Relaxed structures: amorphous SiO2/HfO2 with an oxide layer of 75% B and 25% Sr

Each slab has the added oxide between SiO2 below and HfO2 above. Learned potentials melted, quenched and relaxed it. DFT then relaxed only its middle, for up to 12 steps.

A slab (B6Hf24O107Si24Sr2), relaxed in r2SCAN:
163
Lattice="10.5 0 0 0 10.5 0 0 0 29" pbc="T T F"
O 10.209 9.089 5.443
O 7.659 10.104 5.433
O 9.969 1.146 5.53
O 5.818 1.536 5.548
O 5.078 9.391 5.508
O 4.571 6.675 5.624
O 2.568 8.235 5.643
O 1.618 2.688 5.793
Si 6.171 0 6.009
O 4.926 4.071 5.994
O 2.42 5.132 6.034
Si 9.177 10.267 5.963
Si 4.148 8.184 6.097
O 7.561 3.459 6.182
Si 1.2 8.951 6.157
O 1.77 10.483 6.169
Si 0.911 1.338 6.299
Si 6.017 2.934 6.387
Si 4.015 5.354 6.412
Si 1.333 4.062 6.628
O 10.188 4.301 6.634
Si 8.727 3.839 7.272
O 0.701 8.116 7.461
O 6.209 0.022 7.639
O 9.097 10.41 7.603
O 4.386 8.223 7.72
O 0.667 1.459 7.899
O 5.759 2.565 7.958
O 4.184 5.686 8.021
O 1.819 3.884 8.149
O 8.077 5.046 8.133
O 8.884 2.545 8.245
Si 9.695 1.157 8.489
Si 5.887 1.155 8.748
Si 4.749 7.035 8.78
O 6.361 6.863 8.99
Si 0.97 7.788 8.996
O 1.366 6.227 9.226
Si 7.355 5.657 9.438
O 2.22 8.751 9.355
O 4.508 0.824 9.519
Si 1.636 4.639 9.589
O 7.055 1.131 9.87
O 9.845 0.739 10.014
O 6.444 4.433 10.045
O 10.303 8.228 10.033
O 0.279 4.084 10.336
O 4.168 7.42 10.294
O 2.858 4.363 10.602
O 8.301 6.252 10.614
Si 2.962 8.453 10.757
Si 4.137 0.71 11.094
O 3.286 9.889 11.385
Si 6.887 1.098 11.482
O 3.424 2.062 11.535
Si 9.763 0.76 11.605
Si 6.202 4.065 11.586
Si 0.222 8.348 11.601
O 1.788 7.871 11.755
O 5.529 0.355 11.897
Si 0.116 3.81 11.942
O 6.668 2.605 11.99
O 8.22 0.414 12.091
O 10.101 2.244 12.133
Si 3.126 3.583 12.145
O 4.732 4.584 12.133
O 0.04 9.913 12.133
Si 8.547 6.17 12.262
O 7.109 5.057 12.468
O 9.735 7.441 12.48
O 9.584 4.896 12.569
O 1.56 3.894 12.651
O 4.629 8.07 13.143
Hf 5.606 6.383 13.162
O 7.512 7.132 13.271
O 3.604 3.169 13.743
B 4.459 8.921 14.211
Sr 8.816 9.138 14.264
O 7.571 1.211 14.718
B 3.383 2.193 14.66
O 9.861 0.933 14.754
O 2.226 1.481 14.846
O 3.211 9.09 14.769
O 5.511 9.586 14.758
B 8.812 1.803 14.896
O 5.033 5.825 14.867
B 2.024 8.401 14.884
O 2.03 7.031 15.002
O 0.875 9.126 14.966
O 9.008 3.088 15.313
O 4.432 1.856 15.513
Hf 5.993 0.745 15.793
B 2.101 5.97 15.845
Hf 0.937 0.491 15.92
O 1.027 5.199 16.105
B 4.665 5.645 16.152
O 3.318 5.702 16.538
Hf 10.043 4.04 16.729
O 0.786 2.291 17.145
O 5.604 5.423 17.1
O 6.736 2.079 17.202
O 9.681 10.123 17.178
O 6.847 9.974 17.256
O 8.489 5.291 17.361
O 1.752 9.839 17.554
Hf 6.852 3.969 17.853
Hf 8.315 0.886 18.075
O 8.97 2.768 18.122
O 4.501 8.296 18.563
O 5.054 3.627 18.808
O 10.478 4.539 18.873
O 9.71 7.667 18.855
Hf 0.138 9.346 18.904
O 4.595 0.469 19.023
Sr 3.944 5.879 19.025
Hf 6.191 9.273 19.038
Hf 3.079 9.583 18.988
Hf 0.496 2.505 19.134
Hf 9.033 5.874 19.266
O 9.925 0.712 19.425
O 2.342 3.634 19.548
Hf 3.992 2.297 19.618
O 1.861 8.114 19.628
O 7.218 0.475 19.672
O 2.093 0.927 19.672
O 7.457 4.495 19.66
O 7.163 7.69 19.657
O 0.471 2.455 21.27
O 5.721 2.458 21.274
O 0.476 5.958 21.273
O 5.724 5.956 21.274
O 0.473 9.46 21.273
O 5.724 9.459 21.275
O 2.999 2.457 21.472
O 8.25 2.456 21.47
O 3.003 5.955 21.471
O 8.252 5.957 21.468
O 3.002 9.457 21.471
O 8.251 9.457 21.477
Hf 1.888 0.706 21.756
Hf 7.139 0.707 21.76
Hf 1.889 4.207 21.757
Hf 7.138 4.207 21.757
Hf 1.89 7.706 21.757
Hf 7.14 7.706 21.759
Hf 4.474 2.456 22.862
Hf 9.725 2.455 22.858
Hf 4.476 5.955 22.86
Hf 9.725 5.955 22.858
Hf 4.476 9.457 22.86
Hf 9.728 9.456 22.861
O 0.524 0.707 23.23
O 5.772 0.708 23.232
O 0.521 4.206 23.228
O 5.771 4.205 23.231
O 0.523 7.708 23.229
O 5.773 7.705 23.231
O 3.331 0.707 23.283
O 8.582 0.708 23.285
O 3.329 4.207 23.286
O 8.58 4.207 23.281
O 3.332 7.707 23.282
O 8.582 7.704 23.285

A slab (B6Hf24O107Si24Sr2), relaxed in r2SCAN:
163
Lattice="10.5 0 0 0 10.5 0 0 0 29" pbc="T T F"
O 7.376 3.233 5.109
O 6.539 0.26 5.517
Si 7.037 1.801 5.894
O 9.09 5.178 6.009
O 6.461 5.6 6.063
Si 7.638 4.477 6.15
O 8.537 1.467 6.422
O 4.227 7.091 6.523
O 10.352 9.984 6.479
O 5.668 2.308 6.634
O 6.605 8.215 6.582
O 0.634 2.072 6.702
O 10.481 7.232 6.737
Si 6.073 9.755 6.734
Si 5.798 6.813 6.892
O 4.453 9.65 6.871
Si 9.944 0.983 7.009
O 2.06 8.692 7.004
O 3.15 3.108 7.099
O 0.946 4.693 7.111
Si 10.15 5.696 7.135
Si 3.575 8.362 7.341
Si 0.469 8.68 7.254
Si 1.544 3.213 7.44
O 7.687 3.846 7.648
Si 4.573 2.698 7.76
O 6.627 10.364 8.149
O 5.784 6.479 8.499
O 9.738 0.863 8.609
O 9.519 5.755 8.628
O 4.537 1.378 8.716
O 5.279 3.87 8.675
O 0.088 8.867 8.836
O 3.736 7.984 8.93
O 1.504 2.949 9.028
Si 6.876 3.673 9.033
Si 5.978 0.838 9.281
O 6.962 2.126 9.559
Si 10.38 10.289 9.603
Si 4.733 6.933 9.736
O 1.288 0.444 10.079
O 7.513 4.718 10.083
Si 8.882 5.611 10.083
Si 1.745 1.986 10.321
O 3.772 5.72 10.363
O 5.835 10.439 10.584
O 3.266 2.01 10.827
O 8.627 7.069 10.772
O 9.303 10.21 10.784
O 9.946 4.8 11.001
O 5.521 7.539 11.008
O 0.935 2.551 11.623
Si 3.351 5.424 11.927
Si 5.861 0.126 12.178
O 1.718 5.516 12.187
Si 3.814 2.28 12.33
Si 8.927 10.404 12.325
Si 0.147 5.211 12.4
Si 8.604 7.413 12.365
O 5.307 1.638 12.474
O 3.791 3.919 12.456
O 7.4 0.217 12.725
O 4.081 6.58 12.782
Si 5.403 7.625 12.762
O 9.73 1.156 12.949
O 9.135 8.884 12.888
O 5.236 9.309 12.861
O 9.707 6.395 13.016
O 7.107 7.309 12.957
Si 0.301 2.349 13.084
O 2.997 1.318 13.326
O 10.393 3.932 13.468
B 2.21 1.041 14.501
O 1.163 2.129 14.46
O 5.358 7.546 14.57
O 1.62 10.245 14.55
O 0.457 8.268 14.946
B 0.469 9.667 15.036
O 4.796 5.307 15.089
Sr 7.366 9.112 15.112
O 4.593 3.053 15.216
B 3.886 4.272 15.331
B 4.51 6.684 15.252
O 2.535 4.377 15.353
B 4.387 1.711 15.521
B 10.155 7.302 15.483
O 9.894 10.396 15.489
O 10.488 5.939 15.588
O 5.554 0.996 15.681
O 3.084 1.211 15.695
Hf 0.612 3.859 15.726
Sr 6.99 3.875 15.712
O 9.337 2.796 15.917
O 3.552 7.068 16.115
O 8.982 7.58 16.17
Hf 9.688 1.204 17.122
O 1.059 2.366 17.19
O 7.839 10.376 17.428
O 4.023 4.74 17.502
O 8.063 5.083 17.492
O 0.789 4.832 17.583
Hf 2.604 6.165 17.646
O 4.253 10.092 17.638
Hf 5.971 0.859 17.694
Hf 9.668 6.263 17.748
O 0.798 10.41 17.683
O 7.05 2.538 17.794
Hf 2.611 0.944 17.908
O 0.934 7.45 17.852
O 4.42 2.091 18.028
O 6.236 8.029 18.625
O 9.521 2.472 18.865
O 3.287 7.398 18.962
O 9.268 7.765 19.038
Hf 4.155 3.741 19.148
Hf 7.873 3.859 19.064
Hf 0.665 9.012 19.118
Hf 7.814 9.123 19.134
Hf 0.778 3.502 19.154
Hf 4.496 8.845 19.166
O 2.395 2.325 19.405
O 6.013 4.561 19.621
O 2.459 4.925 19.586
O 9.625 5.01 19.595
O 2.507 10.057 19.567
O 9.567 10.223 19.643
O 6.107 10.454 19.604
O 0.794 3.788 21.266
O 4.288 3.789 21.265
O 7.791 3.793 21.26
O 0.788 9.039 21.263
O 4.297 9.04 21.261
O 7.787 9.041 21.264
O 7.791 1.069 21.448
O 0.79 1.064 21.463
O 4.293 1.064 21.457
O 0.793 6.314 21.459
O 4.291 6.316 21.455
O 7.79 6.317 21.456
Hf 6.04 5.201 21.746
Hf 9.54 5.203 21.746
Hf 6.043 10.449 21.746
Hf 2.54 10.452 21.746
Hf 9.538 10.451 21.747
Hf 2.541 5.199 21.751
Hf 4.293 2.534 22.848
Hf 7.79 2.535 22.842
Hf 0.791 7.785 22.846
Hf 4.292 7.785 22.846
Hf 7.79 7.786 22.847
Hf 0.79 2.537 22.851
O 2.54 3.827 23.225
O 6.039 3.826 23.216
O 9.539 3.829 23.218
O 2.541 9.079 23.215
O 6.04 9.078 23.222
O 9.536 9.079 23.219
O 2.542 1.386 23.274
O 6.045 1.385 23.271
O 9.536 1.388 23.273
O 2.542 6.638 23.274
O 6.039 6.635 23.273
O 9.54 6.637 23.272

A slab (B6Hf24O107Si24Sr2), relaxed in r2SCAN:
163
Lattice="10.5 0 0 0 10.5 0 0 0 29" pbc="T T F"
O 6.931 1.698 5.353
O 6.355 4.455 5.583
O 7.755 9.486 5.577
O 8.863 3.273 5.702
O 6.727 7.056 5.852
O 9.401 7.14 5.94
Si 7.271 3.165 5.997
Si 6.895 0.259 6.155
O 0.881 2.665 6.19
Si 8.002 7.991 6.239
O 5.298 10.439 6.157
O 4.234 6.1 6.267
Si 5.842 5.8 6.398
O 1.516 6.285 6.406
O 3.029 1.208 6.775
Si 10.006 3.238 6.839
O 3.01 3.944 6.797
Si 10.464 6.344 6.946
Si 2.876 5.554 6.991
Si 2.219 2.569 7.109
O 10.113 4.796 7.285
Si 4.367 0.51 7.36
O 7.133 3.147 7.61
O 7.339 0.576 7.713
O 8.03 8.326 7.824
O 6.109 5.636 7.985
O 9.803 2.257 8.158
O 5.075 1.674 8.263
O 4.183 9.731 8.322
O 10.271 7.116 8.37
Si 6.678 1.872 8.48
O 2.779 5.827 8.591
O 1.797 2.549 8.689
Si 8.895 7.682 9.028
Si 0.398 2.196 9.384
Si 6.325 6.221 9.459
O 5.399 7.535 9.464
Si 4.377 8.78 9.613
O 7.893 6.586 9.701
O 2.923 8.047 9.893
O 6.831 2.297 9.993
Si 2.538 6.474 10.048
O 0.674 0.763 10.093
O 9.308 8.887 10.053
O 0.05 3.437 10.36
O 5.824 5.132 10.584
O 1.089 5.962 10.641
O 5.177 9.701 10.684
O 8.648 1 11.058
O 3.776 3.376 11.317
Si 0.21 4.745 11.286
O 3.504 5.996 11.293
Si 9.05 9.926 11.293
Si 1.347 0.247 11.532
Si 7.363 1.921 11.457
Si 4.576 4.799 11.56
O 9.258 5.253 11.739
O 2.12 1.693 11.944
O 7.671 9.306 11.945
O 2.391 9.643 11.908
Si 6.135 9.877 11.974
O 6.281 0.979 12.23
B 2.984 2.681 12.215
O 10.416 10.106 12.174
O 7.57 3.278 12.277
O 0.896 4.138 12.669
Si 8.305 4.603 12.927
O 5.362 9.024 13.114
O 4.953 4.84 13.155
Sr 2.701 7.971 13.548
O 3.146 3.079 13.575
B 0.117 3.454 13.571
O 7.554 5.655 13.784
O 9.401 3.849 13.956
O 0.608 2.271 14.136
Si 3.999 4.317 14.351
B 5.44 9.219 14.471
O 9.31 0.608 14.593
O 2.976 5.511 14.73
B 10.493 1.162 14.793
O 3.582 0.628 15.07
O 6.267 10.133 15.06
O 0.756 6.631 15.162
O 4.489 8.569 15.211
Hf 2.509 2.134 15.405
O 0.939 0.723 15.694
O 4.231 3.497 15.727
Sr 8.874 6.345 15.701
Si 1.782 5.69 15.919
Hf 8.099 10.403 16.036
O 1.254 4.129 16.367
O 7.674 8.4 16.47
Hf 4.351 10.088 16.618
O 7.858 1.615 16.824
O 2.501 6.285 17.239
B 6.624 8.036 17.274
O 2.698 1.961 17.41
O 9.734 10.078 17.36
O 5.379 1.099 17.498
O 9.572 4.543 17.451
B 0.395 3.888 17.626
O 6.479 6.713 17.64
O 2.603 9.722 17.582
O 5.727 8.998 17.67
Hf 0.925 0.603 17.766
O 0.052 2.47 17.934
O 6.384 3.825 17.872
O 9.748 7.296 17.89
Hf 4.524 2.89 18.005
Hf 8.241 2.971 18.186
O 0.976 4.556 18.832
O 4.302 4.727 19.028
Hf 9.467 8.873 19.101
Hf 6.301 5.492 19.161
Hf 2.615 5.827 19.16
Hf 9.71 5.834 19.199
O 7.78 9.78 19.19
Hf 6.141 0.355 19.313
O 0.808 9.984 19.445
O 8.07 4.634 19.521
Hf 2.773 9.109 19.55
O 7.675 1.887 19.701
O 4.667 2.085 19.75
O 3.879 7.356 19.653
O 1.002 7.179 19.786
O 8.162 7.198 19.816
O 4.418 9.957 19.753
O 2.647 0.624 21.386
O 6.15 0.625 21.386
O 9.645 0.619 21.383
O 2.641 5.873 21.384
O 6.148 5.876 21.381
O 9.65 5.869 21.382
O 2.648 3.15 21.575
O 9.647 3.145 21.578
O 6.147 3.151 21.572
O 2.647 8.4 21.575
O 6.147 8.402 21.573
O 9.649 8.396 21.575
Hf 0.897 2.031 21.867
Hf 4.397 2.034 21.867
Hf 7.896 2.032 21.868
Hf 0.896 7.279 21.868
Hf 4.396 7.285 21.864
Hf 7.896 7.283 21.863
Hf 2.647 4.617 22.966
Hf 6.147 4.618 22.963
Hf 9.647 4.616 22.966
Hf 2.647 9.867 22.968
Hf 6.148 9.868 22.966
Hf 9.647 9.865 22.966
O 0.895 0.656 23.338
O 4.397 0.659 23.338
O 7.897 0.658 23.342
O 0.894 5.907 23.343
O 4.395 5.909 23.334
O 7.896 5.91 23.334
O 0.898 3.466 23.393
O 4.398 3.468 23.392
O 7.894 3.469 23.393
O 0.898 8.716 23.394
O 4.398 8.717 23.394
O 7.896 8.717 23.39

A slab (B6Hf24O107Si24Sr2), relaxed in r2SCAN:
163
Lattice="10.5 0 0 0 10.5 0 0 0 29" pbc="T T F"
O 0.493 5.216 5.224
O 2.573 7.153 5.411
O 10.473 7.84 5.666
O 10.097 2.412 5.827
Si 1.056 6.641 5.849
O 5.292 7.533 5.931
O 3.752 9.564 5.963
O 7.954 8.522 6.077
Si 0.107 3.94 6.216
O 7.368 5.939 6.291
Si 3.743 7.962 6.264
O 5.491 1.182 6.43
Si 6.806 7.455 6.547
Si 9.496 8.738 6.619
O 10.063 10.273 6.554
O 2.925 1.389 6.702
Si 4.159 0.345 6.856
Si 9.605 1.288 6.935
O 1.523 3.655 6.92
O 8.011 1.134 6.963
O 6.892 3.44 7.084
O 9.396 4.462 7.153
Si 7.82 4.749 7.317
Si 6.64 1.864 7.361
O 1.114 6.364 7.441
Si 2.595 2.684 7.593
O 3.295 7.754 7.828
O 3.906 3.559 7.912
O 6.683 7.696 8.159
O 9.544 8.254 8.18
O 10.08 1.79 8.429
O 5.128 5.672 8.38
O 4.412 10.347 8.392
Si 2.109 6.927 8.573
O 7.615 5.301 8.835
O 6.284 1.548 8.926
O 2.072 2.208 9.029
Si 4.027 4.717 9.033
Si 6.416 6.373 9.043
O 2.708 5.619 9.306
Si 5.291 0.457 9.618
Si 0.582 2.137 9.649
O 1.237 7.843 9.586
Si 10.119 8.055 9.675
O 10.498 3.435 10.43
O 4.542 4.179 10.462
O 6.176 6.779 10.547
O 9.46 6.774 10.46
O 6.119 9.863 10.52
O 9.748 9.319 10.625
O 4.257 1.146 10.653
O 0.803 1.009 10.783
Si 9.958 3.571 11.978
Si 4.245 4.297 12.065
Si 9.368 6.487 12.062
Si 6.307 6.634 12.118
Si 6.353 9.657 12.13
Si 9.509 9.412 12.238
Si 4.215 1.291 12.26
O 8.481 3.18 12.301
Si 1.058 1.124 12.369
O 2.801 4.69 12.475
O 10.236 5.168 12.461
O 7.819 6.198 12.549
O 7.942 9.85 12.487
O 4.743 2.795 12.645
O 5.964 8.134 12.649
O 2.659 1.011 12.746
O 5.406 5.391 12.662
O 9.779 7.887 12.806
O 5.322 0.217 12.854
O 0.543 2.611 12.863
O 0.084 10.428 12.943
Sr 7.071 3.885 14.024
Sr 1.72 4.39 14.484
O 4.007 3.844 15.203
O 9.137 4.204 15.465
O 6.143 8.647 15.539
B 4.586 2.751 15.593
B 6.205 7.387 15.574
O 3.895 1.489 15.774
O 6.317 6.156 15.841
O 5.946 2.632 15.988
O 1.596 2.261 16.084
O 1.452 6.437 16.082
O 1.457 8.943 16.055
B 2.675 1.465 16.312
B 1.837 7.699 16.358
O 8.284 10.062 16.376
B 9.065 4.27 16.738
B 8.945 0.559 16.937
O 8.3 1.652 17.477
Hf 6.673 9.384 17.466
O 10.235 0.516 17.583
O 2.503 0.756 17.575
O 7.873 4.369 17.568
O 10.204 4.258 17.675
O 7.771 7.639 17.742
O 2.522 7.705 17.693
Hf 6.423 2.572 17.933
O 2.295 4.277 17.93
O 5.271 7.797 17.905
O 5.597 0.646 17.952
O 5.276 4.322 18.015
Hf 1.198 9.493 18.031
Hf 1.263 2.582 18.091
Hf 6.433 6.071 18.111
O 0.013 7.775 18.111
Hf 1.251 6.023 18.189
O 7.903 9.72 19.171
Hf 4.029 0.687 19.344
Hf 8.99 7.878 19.347
Hf 9.02 0.902 19.45
Hf 3.81 4.259 19.393
Hf 3.897 7.828 19.381
O 2.668 9.556 19.433
O 2.71 2.402 19.484
Hf 8.982 4.313 19.453
O 7.88 6.008 19.608
O 2.701 6.082 19.606
O 10.448 2.502 19.721
O 7.835 2.611 19.668
O 5.174 2.487 19.767
O 10.453 5.856 19.818
O 5.201 6.074 19.833
O 10.399 9.666 19.824
O 5.139 9.498 19.909
O 4.039 0.781 21.495
O 9.29 0.778 21.491
O 4.039 4.285 21.498
O 9.291 4.279 21.487
O 4.038 7.781 21.498
O 9.288 7.778 21.488
O 1.319 0.777 21.695
O 6.569 0.777 21.682
O 1.32 4.276 21.692
O 6.569 4.277 21.683
O 1.319 7.779 21.693
O 6.566 7.775 21.69
Hf 0.206 2.527 21.977
Hf 5.454 2.527 21.973
Hf 0.207 6.027 21.973
Hf 5.452 6.025 21.981
Hf 0.205 9.526 21.976
Hf 5.454 9.527 21.975
Hf 2.793 0.777 23.083
Hf 8.04 0.775 23.074
Hf 2.792 4.277 23.084
Hf 8.042 4.274 23.072
Hf 2.792 7.777 23.085
Hf 8.043 7.774 23.074
O 4.089 2.53 23.45
O 9.337 2.53 23.448
O 9.338 6.024 23.445
O 9.338 9.523 23.448
O 1.647 2.527 23.509
O 6.896 2.525 23.496
O 1.646 6.028 23.504
O 4.089 6.028 23.459
O 6.897 6.023 23.502
O 1.648 9.528 23.508
O 4.091 9.53 23.454
O 6.897 9.528 23.497

A slab (B6Hf24O107Si24Sr2), relaxed in r2SCAN:
163
Lattice="10.5 0 0 0 10.5 0 0 0 29" pbc="T T F"
O 1.396 0.926 5.353
O 4.021 1.155 5.395
O 2.792 8.955 5.4
O 6.609 2.054 5.549
O 0.823 3.657 5.659
Si 2.76 0.124 5.814
O 9.337 1.757 5.801
O 4.731 3.863 5.924
O 4.261 6.503 5.85
Si 0.438 2.083 6.043
Si 5.057 2.26 6.081
O 1.676 6.366 6.248
Si 2.963 7.455 6.231
O 9.622 5.495 6.46
Si 7.914 2.068 6.554
Si 0.707 5.04 6.597
Si 5.08 5.308 6.649
O 6.716 5.609 6.661
Si 8.201 5.135 7.23
O 8.079 3.522 7.258
O 2.84 0.066 7.433
O 0.707 1.94 7.625
O 7.493 1.018 7.744
O 5.08 1.998 7.694
O 3.342 8.028 7.708
O 5.368 9.921 8.008
O 1.086 4.467 8.109
O 4.499 5.243 8.178
Si 3.788 9.513 8.201
Si 6.01 0.874 8.423
O 8.447 5.785 8.687
Si 0.792 3.009 8.828
O 6.198 6.944 9.295
O 8.448 8.296 9.324
O 9.874 2.504 9.516
Si 4.962 5.927 9.592
Si 7.764 6.861 9.637
O 3.533 9.474 9.803
O 5.889 1.145 9.984
O 9.563 0.008 10.175
O 1.598 3.397 10.235
O 3.772 6.829 10.177
Si 9.162 9.009 10.574
Si 9.452 1.536 10.721
O 5.466 4.894 10.724
Si 3.777 8.281 10.883
O 10.472 8.188 11.074
O 9.831 4.466 11.168
O 8.11 6.496 11.17
O 7.97 1.844 11.281
Si 6.389 1.587 11.457
Si 0.925 4.312 11.46
O 1.442 5.865 11.605
O 5.24 8.492 11.582
O 7.972 9.158 11.732
O 2.512 8.275 11.882
O 10.403 1.511 12.037
Si 1.123 7.427 12.017
O 5.577 2.801 12.137
Si 8.79 5.316 12.093
Si 5.941 4.4 12.21
Si 6.441 9.252 12.34
O 6.081 0.328 12.415
O 7.54 4.369 12.422
O 1.117 3.417 12.827
B 0.469 2.229 13.106
O 9.639 5.782 13.335
O 5.322 5.289 13.395
O 0.582 7.699 13.502
Sr 9.544 9.832 13.784
O 6.571 8.78 13.866
O 0.357 1.625 14.306
B 10.166 6.771 14.261
O 9.099 7.626 14.747
Si 5.718 5.65 14.99
B 6.229 9.583 14.953
O 7.276 6.148 15.078
O 7.111 0.096 15.245
O 0.402 6.172 15.343
B 8.012 7.226 15.52
O 4.828 6.82 15.591
O 5.064 9.477 15.611
O 5.485 4.239 15.746
Sr 3.8 1.165 15.764
O 9.716 10.186 15.98
Hf 0.003 1.567 16.395
B 6.878 0.763 16.477
O 6.005 1.775 16.514
O 1.875 2.392 16.554
O 8.84 2.558 16.63
O 7.79 7.973 16.639
Si 1.026 6.672 16.725
O 2.47 7.37 16.688
Hf 4.291 8.111 17.017
O 7.472 0.15 17.596
Hf 5.503 3.619 17.614
O 0.064 7.69 17.614
Hf 9.166 9.195 17.648
O 3.597 10.099 17.593
O 0.907 5.407 17.809
O 3.743 4.791 17.92
O 7.243 4.87 17.901
O 0.211 0.2 18.004
O 4.03 2.29 18.234
Hf 2.163 3.419 18.29
O 0.145 2.874 18.407
Hf 8.62 3.411 18.426
O 5.542 7.063 18.437
O 6.766 2.556 18.857
O 3.528 8.046 19.084
Hf 3.664 0.57 19.281
O 8.718 7.396 19.294
Hf 7.073 6.215 19.353
Hf 10.45 6.355 19.445
Hf 3.723 5.988 19.529
Hf 7.269 0.761 19.58
B 2.34 8.433 19.618
Hf 0.152 1.196 19.657
O 2.064 1.861 19.682
O 8.929 10.032 19.82
O 8.861 2.075 19.947
O 9.033 4.884 19.89
O 2.102 4.731 20.003
O 5.435 4.949 20.004
O 1.579 7.387 19.986
O 2.061 9.743 19.953
O 5.469 10.363 19.951
O 0.191 0.725 21.645
O 3.7 0.725 21.647
O 7.19 0.725 21.648
O 0.195 5.976 21.645
O 3.699 5.974 21.646
O 7.193 5.975 21.646
O 0.195 3.445 21.834
O 3.697 3.444 21.836
O 7.199 3.445 21.838
O 0.191 8.696 21.848
O 3.694 8.695 21.845
O 7.189 8.694 21.847
Hf 1.946 4.559 22.123
Hf 5.447 4.562 22.123
Hf 8.946 4.559 22.124
Hf 1.942 9.807 22.129
Hf 5.442 9.812 22.134
Hf 8.939 9.808 22.131
Hf 0.193 1.972 23.228
Hf 3.695 1.973 23.23
Hf 7.195 1.974 23.232
Hf 0.191 7.219 23.234
Hf 3.693 7.22 23.234
Hf 7.189 7.219 23.235
O 1.943 0.673 23.601
O 5.443 0.677 23.611
O 8.94 0.674 23.604
O 1.944 3.115 23.648
O 5.445 3.119 23.649
O 1.942 5.92 23.601
O 5.444 5.922 23.605
O 8.943 5.922 23.603
O 8.947 3.117 23.654
O 1.942 8.363 23.657
O 5.44 8.366 23.663
O 8.939 8.363 23.659

A slab (B6Hf24O107Si24Sr2), relaxed in r2SCAN:
163
Lattice="10.5 0 0 0 10.5 0 0 0 29" pbc="T T F"
O 1.267 0.123 5.428
O 0.49 7.967 5.533
O 6.557 0.323 5.623
O 2.345 2.781 5.6
O 3.813 0.568 5.74
O 9.202 10.196 5.669
O 9.549 5.747 5.921
O 5.148 8.707 6.029
Si 0.176 9.542 6
Si 2.338 1.19 6.058
O 1.743 5.409 6.086
O 7.135 4.186 6.246
O 4.388 4.452 6.314
Si 0.481 6.482 6.319
O 7.004 6.656 6.342
Si 5.132 10.328 6.286
Si 2.765 4.144 6.455
Si 8.097 5.47 6.622
Si 7.849 10.387 6.554
Si 6.256 7.944 6.961
Si 5.749 4.013 7.137
O 7.51 8.94 7.224
O 1.971 1.234 7.641
O 0.181 9.492 7.615
O 5.652 2.505 7.691
O 7.8 0.941 7.815
O 5.297 0.058 7.911
O 0.517 6.892 7.893
O 2.685 3.723 8.026
O 8.501 5.274 8.197
O 5.387 7.601 8.291
Si 6.307 1.23 8.463
O 5.978 4.854 8.527
Si 0.326 8.301 8.683
Si 2.272 2.344 8.771
Si 7.363 5.162 9.329
O 0.791 2.651 9.45
O 9.463 8.242 9.604
O 1.521 8.622 9.729
Si 5.783 7.45 9.854
O 6.665 1.59 9.972
O 3.343 2.086 9.976
O 7.199 6.634 9.979
B 0.068 1.708 10.111
O 0.714 0.529 10.359
O 7.717 4.019 10.389
O 5.911 8.977 10.37
O 9.286 1.894 10.535
Si 7.793 2.449 10.777
O 4.889 6.586 10.937
Si 1.136 9.611 10.965
Si 9.238 8.126 11.22
Si 3.595 2.552 11.537
O 3.243 4.134 11.724
O 9.525 6.608 11.717
O 7.907 8.69 11.908
O 10.432 9.026 11.859
Si 6.383 9.259 11.91
O 2.381 9.699 11.961
O 5.061 2.309 12.068
O 6.276 0.258 12.331
O 7.429 2.321 12.347
O 2.546 1.751 12.507
O 1.071 5.241 12.612
Si 4.877 6.804 12.562
B 6.133 1.63 12.74
O 5.402 8.295 12.788
Si 2.629 5.025 12.917
Si 10.253 6.05 13.036
O 3.329 6.51 13.01
Si 2.623 0.269 13.143
O 5.756 5.898 13.637
O 4.045 10.327 13.721
O 9.245 5.127 13.914
O 6.025 1.742 14.24
O 0.068 7.161 14.216
O 1.619 0.162 14.418
O 2.82 4.316 14.356
Sr 8.295 2.866 14.484
O 6.794 9.446 14.662
Hf 5.262 0.147 15.144
O 0.208 2.378 15.214
Si 5.801 5.871 15.288
B 3.666 3.899 15.362
B 7.913 9.477 15.381
Hf 9.33 6.286 15.627
Sr 1.856 8.362 15.618
O 4.705 4.738 15.778
O 7.295 5.307 15.807
O 8.444 8.238 15.839
O 8.308 0.206 15.926
O 3.413 2.72 15.981
O 5.653 7.326 16.003
Hf 1.954 1.205 16.131
B 0.037 3.179 16.265
O 3.585 0.008 16.351
O 9.484 4.083 16.442
O 0.49 6.499 16.773
O 0.906 10.214 17.165
O 0.961 2.896 17.306
O 6.057 9.844 17.349
O 6.783 2.651 17.507
Hf 7.067 7.864 17.534
Hf 7.662 0.665 17.781
O 8.676 6.516 17.838
Hf 7.671 4.585 17.922
O 6.14 6.043 18.057
O 2.635 6.071 18.338
O 8.542 9.381 18.382
O 9.293 1.352 18.631
Hf 0.149 6.212 18.677
O 3.963 1.205 18.917
B 2.667 4.854 18.898
O 3.718 8.32 18.93
Hf 10.479 9.91 18.876
Hf 5.256 2.684 19.035
Hf 4.82 9.932 19.031
Hf 0.086 2.728 19.111
O 3.893 4.308 19.133
O 9.392 4.411 19.054
Hf 4.596 6.568 19.163
O 0.636 8.021 19.358
O 6.454 0.951 19.523
O 1.442 4.46 19.465
O 6.225 8.107 19.45
O 1.122 1.016 19.598
O 6.602 4.205 19.593
O 5.215 2.761 21.172
O 10.469 2.755 21.167
O 5.213 6.255 21.157
O 10.461 6.259 21.171
O 10.462 9.749 21.172
O 5.216 9.75 21.166
O 2.493 2.753 21.366
O 7.742 2.757 21.36
O 2.487 6.255 21.359
O 7.74 6.257 21.369
O 2.49 9.753 21.36
O 7.741 9.758 21.373
Hf 1.377 4.504 21.65
Hf 1.378 1.003 21.652
Hf 6.629 1.007 21.656
Hf 6.626 4.508 21.651
Hf 1.372 8.004 21.654
Hf 6.628 8.006 21.651
Hf 9.213 2.757 22.749
Hf 3.963 6.254 22.742
Hf 3.962 9.752 22.748
Hf 3.962 2.754 22.755
Hf 9.211 6.256 22.758
Hf 9.213 9.755 22.759
O 0.006 1.006 23.122
O 5.255 1.004 23.123
O 0.006 4.508 23.122
O 5.256 4.511 23.123
O 0.005 8.007 23.132
O 5.255 8.001 23.118
O 2.815 1.002 23.179
O 8.066 1.013 23.184
O 2.815 4.506 23.176
O 8.064 4.505 23.179
O 2.814 8.004 23.175
O 8.063 8.007 23.184
